Relaxed point defects in TiHfS6 (Pm)

Each is one defect in a periodic cell, named by the atoms that it adds and removes. Nearby atoms may have rearranged, and its site needn't be the most stable one. Unless it was free, the lattice is the bulk crystal's, which may come from another functional.

Ti in place of one S atom (Hf6S35Ti7, charge +4), loosely relaxed in r2SCAN+rVV10:
48
Lattice="3.9087 0 8.8256 10.1142 0 -0.0007 0 10.5121 0" pbc="T T T"
S 1.64 1.662 1.012
S 5.535 1.748 1.541
S 9.823 5.299 1.54
S 9.846 8.757 1.51
S 4.847 5.243 1.605
S 6.86 5.234 1.555
S 1.726 5.259 1.562
S 1.749 8.704 1.57
S 4.861 8.775 1.592
S 6.875 8.763 1.573
S 9.831 1.783 1.679
Ti 3.478 1.755 2.416
Ti 5.835 7.005 3.018
Ti 10.825 7.015 3.03
Ti 10.791 10.408 3.021
Ti 10.773 3.637 3.057
Ti 5.972 3.695 3.192
Ti 5.976 10.315 3.19
S 3.266 3.504 3.796
S 3.276 10.511 3.797
S 8.329 0.02 3.852
S 8.323 3.493 3.862
S 3.251 7.002 3.898
S 8.313 7.008 3.901
S 10.906 1.75 4.76
S 5.814 1.753 4.833
S 10.831 5.266 4.833
S 10.834 8.762 4.817
S 5.76 5.317 4.889
S 5.758 8.694 4.883
Hf 3.267 1.749 5.847
Hf 8.347 1.754 5.781
Hf 3.226 5.294 5.804
Hf 8.316 5.276 5.787
Hf 3.221 8.713 5.795
Hf 8.322 8.754 5.774
S 9.41 0.002 7.276
S 4.329 3.526 7.277
S 9.411 3.508 7.277
S 7.264 7.015 7.325
S 12.277 7.008 7.338
S 4.324 10.474 7.276
S 7.348 3.502 7.38
S 12.366 3.506 7.369
S 4.236 7.005 7.376
S 9.329 7.016 7.362
S 7.345 10.51 7.367
S 12.361 10.506 7.356

Ti in place of one S atom (Hf6S35Ti7, charge +6), loosely relaxed in r2SCAN+rVV10:
48
Lattice="3.9087 0 8.8256 10.1142 0 -0.0007 0 10.5121 0" pbc="T T T"
S 4.92 2.173 1.045
S 1.672 5.271 1.38
S 9.756 5.329 1.418
S 1.696 8.674 1.394
S 9.778 8.709 1.401
S 1.669 1.703 1.536
S 9.75 1.765 1.516
S 6.743 5.198 1.476
S 4.732 5.402 1.536
S 4.74 8.858 1.599
S 6.754 8.695 1.651
S 6.685 1.49 1.848
Ti 10.771 3.644 2.806
Ti 10.804 10.341 2.81
Ti 10.804 6.997 2.919
Ti 5.751 3.641 2.997
Ti 5.747 6.973 3.022
Ti 5.69 10.216 3.291
S 3.163 0.023 3.815
S 3.088 3.461 3.8
S 8.327 3.476 3.837
S 3.222 7.004 3.801
S 8.275 7.035 3.822
S 8.429 0.01 3.901
S 10.797 5.228 4.696
S 10.824 8.769 4.714
S 5.718 1.757 4.799
S 5.745 5.235 4.802
S 5.771 8.654 4.947
Hf 3.351 1.785 5.638
Hf 3.172 5.295 5.638
Hf 8.298 5.315 5.635
Hf 8.08 1.721 5.668
Hf 3.177 8.718 5.668
Hf 8.363 8.707 5.733
S 9.446 3.418 7.051
S 12.18 0.111 7.195
S 4.23 6.982 7.22
S 4.121 0.013 7.34
S 4.239 3.49 7.291
S 9.367 6.944 7.277
S 7.3 7.001 7.293
S 12.279 7.027 7.26
S 7.308 0.002 7.39
S 9.369 0.007 7.404
S 7.42 3.533 7.407
S 12.297 3.551 7.405
Ti 10.763 1.849 8.343

Ti in place of one S atom (Hf6S35Ti7, charge -2), loosely relaxed in r2SCAN+rVV10:
48
Lattice="3.9087 0 8.8256 10.1142 0 -0.0007 0 10.5121 0" pbc="T T T"
S 1.693 8.595 1.459
S 9.785 8.63 1.49
S 6.735 1.733 1.581
S 1.707 1.752 1.573
S 4.718 1.817 1.558
S 9.794 1.765 1.583
S 1.702 5.174 1.589
S 9.794 5.188 1.584
S 4.732 5.318 1.557
S 6.752 5.275 1.565
S 4.706 8.842 1.606
S 6.73 8.841 1.637
Ti 10.82 10.415 2.851
Ti 5.734 3.535 3.044
Ti 10.809 6.948 3.034
Ti 5.657 0.072 3.085
Ti 10.812 3.498 3.074
Ti 5.731 7.023 3.056
S 3.197 3.463 3.961
S 8.296 3.469 3.966
S 3.22 7.025 3.966
S 8.268 7.046 3.97
S 2.97 0.098 4.052
S 8.604 0.146 4.095
S 5.754 1.797 4.779
S 10.804 5.21 4.834
S 5.749 5.305 4.8
S 5.751 8.807 4.795
S 10.823 8.598 4.853
Ti 10.793 0.292 5.482
Hf 3.24 5.194 5.83
Hf 8.257 5.195 5.833
Hf 3.318 8.81 5.858
Hf 8.187 8.816 5.856
Hf 3.472 1.843 5.976
Hf 8.032 1.852 6.003
S 9.503 3.415 7.144
S 12.14 3.413 7.156
S 9.391 0.06 7.325
S 12.225 0.061 7.302
S 4.599 3.61 7.315
S 6.883 3.622 7.304
S 4.66 10.488 7.261
S 6.838 10.493 7.259
S 4.297 6.981 7.365
S 7.226 7 7.387
S 9.282 7.042 7.362
S 12.357 7.029 7.383

Ti in place of one S atom (Hf6S35Ti7, charge +3, atomic moments summing to 0.8 μB), loosely relaxed in r2SCAN+rVV10:
48
Lattice="3.9087 0 8.8256 10.1142 0 -0.0007 0 10.5121 0" pbc="T T T"
Ti 8.373 -0.001 0.972
S 6.811 1.838 1.403
S 9.835 1.862 1.432
S 9.833 8.643 1.436
S 6.812 8.668 1.412
S 1.737 1.677 1.599
S 4.791 1.681 1.585
S 1.707 5.246 1.551
S 4.777 5.258 1.57
S 6.794 5.253 1.568
S 9.803 5.253 1.576
S 1.736 8.803 1.596
S 4.793 8.822 1.584
Ti 5.791 3.542 3.047
Ti 10.823 3.55 3.052
Ti 5.791 6.962 3.055
Ti 10.817 6.956 3.054
Ti 5.803 10.505 3.077
Ti 10.831 10.505 3.091
S 8.304 10.508 3.805
S 3.238 3.535 3.852
S 8.293 3.497 3.885
S 3.235 6.972 3.856
S 8.295 7.006 3.886
S 3.248 10.503 3.905
S 5.76 1.734 4.825
S 10.819 1.751 4.815
S 10.835 5.249 4.83
S 5.765 5.252 4.828
S 5.76 8.774 4.83
S 10.817 8.751 4.818
Hf 3.21 1.822 5.671
Hf 3.207 8.685 5.68
Hf 8.292 1.762 5.76
Hf 3.251 5.253 5.755
Hf 8.295 5.252 5.756
Hf 8.292 8.743 5.762
S 4.267 3.434 7.304
S 7.262 3.502 7.326
S 9.327 3.502 7.32
S 12.318 3.496 7.305
S 7.266 7.002 7.33
S 9.331 7.008 7.319
S 12.319 7.005 7.313
S 4.268 7.069 7.307
S 7.246 10.51 7.295
S 9.333 10.509 7.301
S 12.915 0.001 7.446

Ti in place of one S atom (Hf6S35Ti7, charge +1, atomic moments summing to 0.8 μB), loosely relaxed in r2SCAN+rVV10:
48
Lattice="3.9087 0 8.8256 10.1142 0 -0.0007 0 10.5121 0" pbc="T T T"
Ti 8.359 0.005 1.158
S 6.811 1.792 1.499
S 9.829 1.813 1.531
S 1.731 5.249 1.533
S 6.815 8.713 1.503
S 9.833 8.684 1.513
S 1.856 1.71 1.575
S 4.664 1.71 1.582
S 4.752 5.254 1.556
S 6.767 5.251 1.558
S 9.83 5.252 1.566
S 1.836 8.778 1.579
S 4.684 8.788 1.571
Ti 10.906 0.008 3.006
Ti 5.756 3.499 3.021
Ti 10.857 3.51 3.018
Ti 5.759 6.995 3.029
Ti 10.848 6.993 3.028
Ti 5.721 10.507 3.005
S 8.298 10.508 3.789
S 3.234 3.527 3.884
S 8.294 3.493 3.858
S 3.238 6.977 3.887
S 8.291 7.008 3.861
S 3.249 10.506 3.942
S 5.75 1.729 4.821
S 10.834 1.746 4.807
S 5.761 5.25 4.804
S 10.836 5.251 4.804
S 5.749 8.781 4.821
S 10.828 8.76 4.804
Hf 3.208 1.796 5.716
Hf 8.296 1.759 5.721
Hf 8.297 5.251 5.713
Hf 3.203 8.713 5.717
Hf 8.294 8.747 5.722
Hf 3.247 5.254 5.758
S 7.251 0 7.262
S 4.268 3.445 7.328
S 7.266 3.503 7.29
S 9.329 3.499 7.285
S 12.321 3.501 7.338
S 7.268 7.003 7.292
S 9.331 7.005 7.281
S 12.318 7.004 7.337
S 4.264 7.058 7.331
S 9.337 10.507 7.271
S 12.955 10.507 7.464

Ti in place of one S atom (Hf6S35Ti7, charge +5, atomic moments summing to 0.8 μB), loosely relaxed in r2SCAN+rVV10:
48
Lattice="3.9087 0 8.8256 10.1142 0 -0.0007 0 10.5121 0" pbc="T T T"
S 4.916 2.178 1.145
S 1.694 5.27 1.403
S 9.779 5.326 1.434
S 1.703 8.681 1.41
S 9.786 8.715 1.426
S 9.814 1.767 1.508
S 6.751 5.209 1.478
S 4.737 5.388 1.522
S 1.73 1.71 1.576
S 6.737 8.681 1.63
S 4.723 8.854 1.576
S 6.736 1.455 1.805
Ti 10.8 3.634 2.825
Ti 10.819 10.358 2.827
Ti 10.811 7 2.941
Ti 5.777 3.614 2.979
Ti 5.732 6.968 3.019
Ti 5.673 10.25 3.239
S 3.155 0.023 3.837
S 3.087 3.462 3.833
S 8.334 3.477 3.821
S 3.217 7.006 3.825
S 8.274 7.031 3.819
S 8.44 0.015 3.891
S 10.795 5.234 4.709
S 10.823 8.778 4.734
S 5.714 1.761 4.774
S 5.736 5.235 4.792
S 5.767 8.677 4.908
Hf 8.283 5.303 5.64
Hf 8.076 1.732 5.659
Hf 3.355 1.782 5.674
Hf 3.172 5.286 5.668
Hf 3.183 8.734 5.696
Hf 8.342 8.712 5.724
S 9.408 3.463 7.045
S 12.212 0.104 7.235
S 4.239 6.987 7.234
S 4.181 0.006 7.335
S 9.326 0.019 7.348
S 4.227 3.493 7.318
S 7.288 6.996 7.286
S 9.356 6.961 7.263
S 12.286 7.029 7.283
S 7.248 10.503 7.336
S 7.363 3.514 7.368
S 12.268 3.538 7.372
Ti 10.709 1.792 8.262

Ti in place of one S atom (Hf6S35Ti7, charge -1, atomic moments summing to 0.7 μB), loosely relaxed in r2SCAN+rVV10:
48
Lattice="3.9087 0 8.8256 10.1142 0 -0.0007 0 10.5121 0" pbc="T T T"
S 1.689 8.597 1.453
S 9.781 8.628 1.485
S 6.735 1.737 1.602
S 1.704 1.752 1.571
S 4.715 1.814 1.56
S 9.793 1.759 1.582
S 1.697 5.197 1.556
S 9.788 5.206 1.557
S 4.724 5.312 1.566
S 6.747 5.28 1.565
S 4.696 8.839 1.606
S 6.722 8.853 1.632
Ti 10.82 10.389 2.842
Ti 5.732 3.544 3.033
Ti 10.801 3.544 3.033
Ti 10.805 6.943 3.035
Ti 5.651 0.068 3.074
Ti 5.731 7.029 3.05
S 3.192 3.458 3.959
S 8.291 3.471 3.959
S 3.218 7.027 3.963
S 8.268 7.047 3.964
S 2.955 0.121 4.071
S 8.629 0.166 4.111
S 5.756 1.794 4.779
S 10.803 5.201 4.83
S 5.747 5.303 4.796
S 5.751 8.809 4.789
S 10.826 8.603 4.859
Ti 10.807 0.298 5.505
Hf 3.238 5.193 5.83
Hf 8.258 5.2 5.829
Hf 3.319 8.79 5.865
Hf 8.2 8.797 5.859
Hf 3.499 1.842 6.004
Hf 8.017 1.851 6.019
S 9.5 3.4 7.137
S 12.141 3.39 7.148
S 9.392 0.056 7.332
S 12.238 0.054 7.316
S 4.61 3.621 7.325
S 6.883 3.635 7.313
S 4.667 10.475 7.266
S 6.844 10.478 7.26
S 4.299 6.975 7.365
S 7.227 7 7.389
S 9.284 7.03 7.366
S 12.357 7.02 7.387

S in place of one Hf atom (Hf5S37Ti6, charge +2), loosely relaxed in r2SCAN+rVV10:
48
Lattice="3.9087 0 8.8256 10.1142 0 -0.0007 0 10.5121 0" pbc="T T T"
S 6.765 1.738 1.539
S 4.753 1.772 1.506
S 1.635 1.755 1.556
S 9.737 1.751 1.603
S 1.691 5.231 1.606
S 4.73 5.292 1.576
S 6.75 5.271 1.575
S 4.729 8.734 1.568
S 6.748 8.722 1.576
S 1.699 8.792 1.603
S 9.789 5.275 1.67
S 9.799 8.748 1.665
Ti 5.769 3.533 2.99
Ti 5.757 10.487 2.983
Ti 10.766 0.04 3.087
Ti 10.751 3.467 3.086
Ti 5.753 7.005 3.09
Ti 10.819 7.006 3.109
S 3.241 0.08 3.837
S 3.239 3.429 3.848
S 3.222 6.995 3.931
S 8.267 7.015 3.936
S 8.229 0.036 3.951
S 8.233 3.483 3.951
S 5.672 1.741 4.742
S 10.844 1.753 4.839
S 5.74 8.778 4.844
S 5.735 5.231 4.851
S 10.818 5.244 4.872
S 10.826 8.778 4.867
S 3.487 1.77 5.127
Hf 8.367 1.766 5.823
Hf 3.214 5.256 5.788
Hf 8.277 5.269 5.795
Hf 3.229 8.762 5.761
Hf 8.283 8.765 5.794
S 9.358 7.016 7.326
S 7.275 0.031 7.373
S 7.271 3.501 7.379
S 9.342 3.529 7.378
S 4.171 3.568 7.379
S 4.297 7.007 7.391
S 7.295 7.022 7.415
S 4.184 10.354 7.448
S 9.345 10.509 7.369
S 12.394 7.012 7.539
S 12.32 3.868 7.621
S 12.33 10.096 7.627

S in place of one Hf atom (Hf5S37Ti6, charge +4), loosely relaxed in r2SCAN+rVV10:
48
Lattice="3.9087 0 8.8256 10.1142 0 -0.0007 0 10.5121 0" pbc="T T T"
S 4.76 1.75 1.506
S 6.774 1.746 1.541
S 1.66 1.776 1.48
S 9.763 1.756 1.588
S 6.79 5.231 1.595
S 9.868 5.247 1.568
S 4.773 5.251 1.552
S 4.726 8.736 1.576
S 6.742 8.744 1.553
S 1.699 8.771 1.599
S 1.764 5.307 1.673
S 9.795 8.729 1.663
Ti 5.769 0.009 2.987
Ti 10.781 0.028 3.013
Ti 5.78 3.483 3.006
Ti 10.794 3.497 3.034
Ti 5.774 7.002 3.059
Ti 10.806 7.043 3.127
S 3.22 0.113 3.782
S 3.218 3.431 3.84
S 8.272 0.03 3.918
S 8.284 3.471 3.918
S 3.218 6.992 3.907
S 8.281 6.994 3.901
S 5.673 1.736 4.765
S 10.889 1.75 4.784
S 5.733 8.771 4.812
S 5.715 5.217 4.859
S 10.815 5.248 4.87
S 10.823 8.818 4.857
S 3.228 1.751 5.084
Hf 8.264 8.741 5.747
Hf 3.215 8.773 5.696
Hf 8.269 1.746 5.775
Hf 8.256 5.246 5.765
Hf 3.198 5.313 5.789
S 9.288 0.006 7.347
S 9.294 6.993 7.345
S 7.233 0.034 7.356
S 7.221 3.52 7.373
S 9.276 3.466 7.402
S 12.303 3.633 7.4
S 7.238 7.022 7.36
S 4.211 7.099 7.51
S 12.318 7.096 7.491
S 4.23 10.101 7.551
S 12.385 10.188 7.577
S 4.111 3.886 7.712

S in place of one Hf atom (Hf5S37Ti6, charge -2), loosely relaxed in r2SCAN+rVV10:
48
Lattice="3.9087 0 8.8256 10.1142 0 -0.0007 0 10.5121 0" pbc="T T T"
S 6.744 1.746 1.444
S 4.735 1.744 1.635
S 9.756 1.749 1.597
S 1.661 1.754 1.572
S 1.719 5.25 1.614
S 4.733 5.221 1.574
S 6.749 5.299 1.62
S 9.814 5.282 1.642
S 6.754 8.712 1.626
S 9.827 8.729 1.633
S 1.732 8.781 1.635
S 4.739 8.774 1.571
Ti 5.781 0.013 3.066
Ti 10.788 0.038 3.1
Ti 5.781 3.484 3.064
Ti 10.789 3.468 3.096
Ti 5.725 6.999 3.103
Ti 10.835 7.007 3.104
S 8.271 3.547 3.896
S 8.285 7.008 3.937
S 8.278 10.469 3.897
S 3.233 0.05 3.972
S 3.231 3.455 3.964
S 3.22 7.013 3.957
S 6 1.75 4.712
S 10.721 1.757 4.79
S 10.801 5.242 4.861
S 5.741 5.262 4.867
S 5.741 8.757 4.868
S 10.804 8.775 4.861
S 3.533 1.747 5.622
Hf 8.343 1.758 5.724
Hf 3.191 5.214 5.802
Hf 8.27 5.255 5.767
Hf 3.19 8.799 5.81
Hf 8.271 8.768 5.768
S 4.142 0.186 7.179
S 4.151 3.324 7.164
S 9.365 0.001 7.298
S 9.358 3.516 7.304
S 7.202 7.01 7.313
S 12.217 7.006 7.261
S 7.286 0.017 7.35
S 7.279 3.491 7.351
S 4.146 7.006 7.421
S 9.264 7.012 7.379
S 12.379 3.832 7.699
S 12.367 10.182 7.698

S in place of one Hf atom (Hf5S37Ti6, charge +3, atomic moments summing to 0.6 μB), loosely relaxed in r2SCAN+rVV10:
48
Lattice="3.9087 0 8.8256 10.1142 0 -0.0007 0 10.5121 0" pbc="T T T"
S 1.645 1.745 1.533
S 6.777 1.744 1.542
S 4.763 1.773 1.503
S 6.725 5.265 1.545
S 9.746 1.757 1.606
S 1.656 5.216 1.558
S 4.707 5.297 1.593
S 4.724 8.738 1.575
S 6.743 8.721 1.566
S 1.684 8.776 1.592
S 9.761 5.272 1.715
S 9.783 8.741 1.69
Ti 5.772 3.53 2.986
Ti 5.776 10.495 2.971
Ti 10.764 0.034 3.064
Ti 10.768 3.455 3.077
Ti 5.759 7.007 3.08
Ti 10.814 7.004 3.109
S 3.238 0.098 3.782
S 3.235 3.434 3.829
S 3.222 6.99 3.899
S 8.269 7.006 3.941
S 8.24 0.041 3.956
S 8.241 3.465 3.961
S 5.662 1.749 4.744
S 10.857 1.744 4.844
S 5.728 5.233 4.849
S 5.737 8.787 4.831
S 10.841 5.228 4.881
S 10.834 8.781 4.859
S 3.419 1.747 5.074
Hf 3.228 8.769 5.695
Hf 8.352 1.756 5.846
Hf 3.219 5.298 5.777
Hf 8.277 5.259 5.808
Hf 8.278 8.763 5.801
S 9.373 7.009 7.317
S 7.266 0.022 7.386
S 7.283 3.492 7.4
S 9.356 3.521 7.366
S 4.168 3.569 7.393
S 7.309 7.017 7.43
S 4.312 7.061 7.38
S 9.338 10.496 7.375
S 4.145 10.351 7.451
S 12.427 7.095 7.611
S 12.382 3.952 7.737
S 12.339 9.977 7.66

S in place of one Hf atom (Hf5S37Ti6, charge +1, atomic moments summing to 0.7 μB), loosely relaxed in r2SCAN+rVV10:
48
Lattice="3.9087 0 8.8256 10.1142 0 -0.0007 0 10.5121 0" pbc="T T T"
S 4.728 1.776 1.54
S 6.745 1.725 1.578
S 1.662 1.754 1.598
S 9.759 1.756 1.601
S 1.698 5.204 1.623
S 6.738 5.249 1.565
S 4.716 5.286 1.593
S 4.709 8.721 1.579
S 6.733 8.711 1.561
S 1.673 8.774 1.583
S 9.795 5.262 1.685
S 9.772 8.756 1.668
Ti 5.76 3.539 3.006
Ti 5.705 10.457 2.988
Ti 10.785 0.036 3.088
Ti 10.761 3.44 3.129
Ti 5.744 6.999 3.088
Ti 10.818 6.999 3.102
S 3.246 0.019 3.857
S 8.208 0.035 3.947
S 3.266 3.462 3.925
S 8.232 3.475 3.948
S 3.213 7 3.933
S 8.264 7.003 3.934
S 5.723 1.714 4.757
S 5.73 8.764 4.841
S 10.8 1.736 4.858
S 5.735 5.24 4.852
S 10.812 5.24 4.877
S 10.807 8.784 4.858
S 3.668 1.897 5.329
Hf 8.368 1.755 5.829
Hf 8.272 5.254 5.792
Hf 3.21 8.788 5.78
Hf 8.263 8.763 5.779
Hf 3.192 5.308 5.858
S 4.249 3.381 7.133
S 4.226 0.034 7.326
S 7.225 7.011 7.349
S 9.356 10.487 7.349
S 7.286 0.013 7.391
S 7.299 3.497 7.397
S 9.376 3.52 7.351
S 4.227 7.032 7.423
S 9.292 7.008 7.353
S 12.287 7.077 7.41
S 12.424 3.686 7.577
S 12.387 10.341 7.604

S in place of one Ti atom (Hf6S37Ti5, charge +2), loosely relaxed in r2SCAN+rVV10:
48
Lattice="3.9087 0 8.8256 10.1142 0 -0.0007 0 10.5121 0" pbc="T T T"
S 9.738 2.224 1.421
S 9.789 8.277 1.432
S 1.643 8.391 1.438
S 6.766 1.769 1.526
S 1.589 1.996 1.507
S 1.677 5.234 1.507
S 9.805 5.261 1.456
S 6.773 8.739 1.536
S 4.743 1.732 1.589
S 4.734 5.275 1.566
S 6.754 5.254 1.572
S 4.752 8.821 1.584
Ti 5.876 0.014 2.998
Ti 5.741 3.513 3.03
Ti 5.745 7.017 3.032
Ti 10.78 3.536 3.08
Ti 10.81 6.961 3.096
S 11.033 0.018 3.683
S 8.29 0.004 3.891
S 3.189 3.464 3.893
S 8.266 3.508 3.917
S 3.194 7.036 3.895
S 8.275 7.008 3.913
S 3.082 10.498 3.954
S 5.706 1.72 4.795
S 5.737 5.262 4.811
S 5.702 8.808 4.793
S 10.798 1.696 4.94
S 10.792 5.248 4.866
S 10.797 8.807 4.94
Hf 3.217 5.254 5.71
Hf 8.196 1.731 5.769
Hf 3.253 1.77 5.834
Hf 8.254 5.262 5.771
Hf 3.246 8.735 5.842
Hf 8.204 8.787 5.761
S 9.252 0.002 7.349
S 4.272 3.541 7.307
S 9.315 3.481 7.307
S 12.318 3.529 7.345
S 4.289 6.955 7.285
S 9.334 7.035 7.296
S 7.192 0.003 7.377
S 12.33 0.002 7.418
S 7.253 3.507 7.377
S 7.273 7.025 7.385
S 12.334 6.975 7.368
S 4.281 10.505 7.379

S in place of one Ti atom (Hf6S37Ti5, charge +4), loosely relaxed in r2SCAN+rVV10:
48
Lattice="3.9087 0 8.8256 10.1142 0 -0.0007 0 10.5121 0" pbc="T T T"
S 9.898 8.324 0.946
S 1.559 2.139 1.351
S 9.734 2.274 1.385
S 1.636 5.138 1.482
S 9.768 5.086 1.475
S 4.759 8.788 1.536
S 4.741 1.743 1.573
S 6.759 1.706 1.551
S 6.758 5.239 1.561
S 4.741 5.251 1.568
S 6.782 8.755 1.566
S 1.638 8.504 1.67
Ti 5.766 3.487 3.022
Ti 5.758 7.016 2.993
Ti 5.75 10.496 3.008
Ti 10.765 3.463 3.146
Ti 10.76 6.863 3.06
S 10.779 10.483 3.734
S 3.176 3.343 3.79
S 8.286 3.502 3.947
S 3.211 7.043 3.861
S 8.339 7.054 3.866
S 3.109 10.486 3.942
S 8.37 0.022 3.963
S 5.762 1.705 4.793
S 5.758 5.302 4.822
S 5.754 8.766 4.814
S 10.812 5.254 4.859
S 10.797 1.657 5.004
S 10.805 8.78 4.969
Hf 3.251 5.091 5.478
Hf 3.29 1.711 5.802
Hf 8.275 5.273 5.781
Hf 3.311 8.769 5.808
Hf 8.243 8.768 5.837
Hf 8.229 1.755 5.86
S 4.293 3.659 7.22
S 12.412 6.846 7.221
S 9.339 3.538 7.344
S 12.351 3.472 7.278
S 9.297 0.012 7.399
S 4.341 0.072 7.356
S 7.273 3.538 7.412
S 7.258 7.004 7.379
S 9.329 7.022 7.356
S 12.395 10.433 7.424
S 7.234 10.503 7.429
S 4.161 7.286 7.93

S in place of one Ti atom (Hf6S37Ti5, charge -2), loosely relaxed in r2SCAN+rVV10:
48
Lattice="3.9087 0 8.8256 10.1142 0 -0.0007 0 10.5121 0" pbc="T T T"
S 9.768 2.233 1.298
S 9.78 8.251 1.289
S 1.601 5.241 1.497
S 6.742 5.254 1.53
S 4.76 1.727 1.597
S 6.79 1.75 1.607
S 4.722 5.241 1.61
S 4.761 8.756 1.6
S 6.793 8.759 1.608
S 1.504 1.571 1.692
S 9.72 5.242 1.713
S 1.507 8.922 1.698
Ti 5.766 3.488 3.053
Ti 10.772 3.485 3.071
Ti 5.765 7.005 3.054
Ti 10.781 6.996 3.059
Ti 5.821 10.505 3.146
S 11.105 10.496 3.091
S 3.212 3.486 3.868
S 8.257 3.497 3.941
S 3.215 7.015 3.863
S 8.263 6.997 3.937
S 3.553 10.508 4.019
S 8.155 10.505 3.984
S 5.754 5.251 4.819
S 10.789 5.25 4.843
S 10.804 8.689 4.844
S 5.759 1.831 4.879
S 10.797 1.806 4.851
S 5.769 8.668 4.878
Hf 3.192 5.255 5.688
Hf 8.271 1.732 5.774
Hf 3.244 1.756 5.757
Hf 8.273 5.249 5.788
Hf 3.248 8.747 5.757
Hf 8.276 8.767 5.77
S 4.272 3.556 7.245
S 4.284 6.951 7.235
S 9.324 3.494 7.349
S 12.329 3.514 7.326
S 9.339 6.998 7.338
S 12.341 6.982 7.347
S 12.309 10.505 7.295
S 4.254 0 7.406
S 7.258 3.501 7.399
S 7.274 7.005 7.406
S 7.237 10.506 7.396
S 9.3 10.502 7.36

S in place of one Ti atom (Hf6S37Ti5, charge -4), loosely relaxed in r2SCAN+rVV10:
48
Lattice="3.9087 0 8.8256 10.1142 0 -0.0007 0 10.5121 0" pbc="T T T"
S 9.713 8.179 1.223
S 1.847 2.233 1.324
S 9.824 5.043 1.541
S 1.683 5.437 1.516
S 4.75 1.724 1.586
S 10.044 1.676 1.623
S 6.786 1.757 1.643
S 4.734 5.243 1.56
S 6.754 5.264 1.559
S 4.695 8.76 1.646
S 6.728 8.776 1.576
S 1.411 8.879 1.705
Ti 10.894 3.501 3.033
Ti 10.732 6.948 3.02
Ti 5.74 0.004 3.134
Ti 5.745 3.515 3.065
Ti 5.741 6.99 3.058
S 10.771 10.453 3.376
S 3.229 3.532 3.935
S 8.27 3.516 3.924
S 3.199 6.994 3.91
S 8.259 6.999 3.928
S 3.38 0.017 4.035
S 8.077 10.509 4.063
S 5.746 5.26 4.785
S 10.798 5.252 4.776
S 5.744 8.716 4.844
S 10.79 1.732 4.87
S 5.735 1.8 4.853
S 10.8 8.792 4.854
Hf 3.231 1.822 5.85
Hf 3.263 8.691 5.834
Hf 8.229 1.834 5.861
Hf 3.2 5.266 5.88
Hf 8.28 5.254 5.877
Hf 8.23 8.701 5.856
S 7.011 3.542 7.245
S 9.54 3.492 7.224
S 12.042 3.5 7.199
S 4.489 6.986 7.216
S 9.542 7.024 7.205
S 12.055 7.041 7.195
S 4.43 3.533 7.266
S 7.037 6.993 7.268
S 4.299 0.004 7.366
S 9.293 0.006 7.357
S 12.362 10.501 7.41
S 7.242 0.013 7.466

S in place of one Ti atom (Hf6S37Ti5, charge -6), loosely relaxed in r2SCAN+rVV10:
48
Lattice="3.9087 0 8.8256 10.1142 0 -0.0007 0 10.5121 0" pbc="T T T"
S 9.844 8.387 1.329
S 9.833 2.107 1.358
S 1.615 5.24 1.464
S 6.724 5.249 1.522
S 4.777 1.748 1.575
S 6.804 1.734 1.586
S 4.7 5.258 1.626
S 6.806 8.743 1.606
S 4.778 8.766 1.581
S 1.651 1.7 1.681
S 9.722 5.247 1.666
S 1.658 8.79 1.69
Ti 10.789 3.514 3.036
Ti 10.799 6.973 3.029
Ti 5.759 3.5 3.066
Ti 5.756 6.997 3.077
Ti 5.819 10.508 3.101
S 11.164 10.493 3.334
S 3.215 3.491 3.945
S 3.221 7.01 3.95
S 3.358 0.004 4.03
S 8.259 3.487 3.974
S 8.258 7.006 3.97
S 8.159 10.496 4.023
S 10.818 1.736 4.801
S 5.727 1.763 4.808
S 5.755 5.242 4.787
S 10.809 5.258 4.785
S 5.716 8.747 4.813
S 10.806 8.755 4.79
Hf 8.246 1.708 5.935
Hf 3.214 5.248 5.891
Hf 8.28 5.252 5.913
Hf 8.233 8.777 5.938
Hf 3.228 1.763 5.965
Hf 3.234 8.738 5.963
S 4.483 3.529 7.232
S 9.549 3.477 7.232
S 12.045 3.503 7.214
S 4.492 6.972 7.237
S 7.006 6.996 7.248
S 9.549 7.013 7.218
S 12.063 6.996 7.233
S 12.062 10.502 7.248
S 4.5 -0.001 7.262
S 7.035 3.503 7.268
S 6.975 10.506 7.3
S 9.52 10.499 7.271

S in place of one Ti atom (Hf6S37Ti5, charge +3, atomic moments summing to 0.6 μB), loosely relaxed in r2SCAN+rVV10:
48
Lattice="3.9087 0 8.8256 10.1142 0 -0.0007 0 10.5121 0" pbc="T T T"
S 9.916 8.439 0.962
S 1.588 1.89 1.424
S 9.746 1.996 1.384
S 1.657 5.209 1.519
S 6.747 5.231 1.549
S 4.763 8.787 1.544
S 4.743 1.744 1.575
S 6.76 1.705 1.554
S 9.75 5.203 1.576
S 4.729 5.256 1.577
S 6.786 8.744 1.572
S 1.657 8.615 1.686
Ti 5.758 3.49 3.025
Ti 10.758 3.503 2.98
Ti 10.787 6.897 2.992
Ti 5.758 7.008 3.009
Ti 5.765 10.498 3.012
S 3.182 3.355 3.782
S 10.819 10.492 3.76
S 8.274 3.481 3.915
S 3.233 7.05 3.878
S 8.311 7.051 3.876
S 3.109 10.489 3.961
S 8.365 10.509 3.965
S 5.751 1.704 4.793
S 5.749 5.288 4.824
S 10.809 5.255 4.818
S 5.747 8.772 4.82
S 10.796 1.701 4.975
S 10.811 8.773 4.978
Hf 3.228 5.088 5.478
Hf 8.277 5.262 5.749
Hf 3.27 1.735 5.8
Hf 8.231 1.751 5.835
Hf 3.306 8.771 5.827
Hf 8.247 8.755 5.833
S 12.423 6.85 7.247
S 4.335 0.097 7.342
S 9.329 3.533 7.328
S 12.335 3.476 7.298
S 4.275 3.678 7.25
S 9.3 0.013 7.389
S 7.263 3.519 7.39
S 7.253 6.979 7.368
S 9.323 7.003 7.35
S 7.238 10.494 7.419
S 12.392 10.452 7.424
S 4.158 7.339 7.964
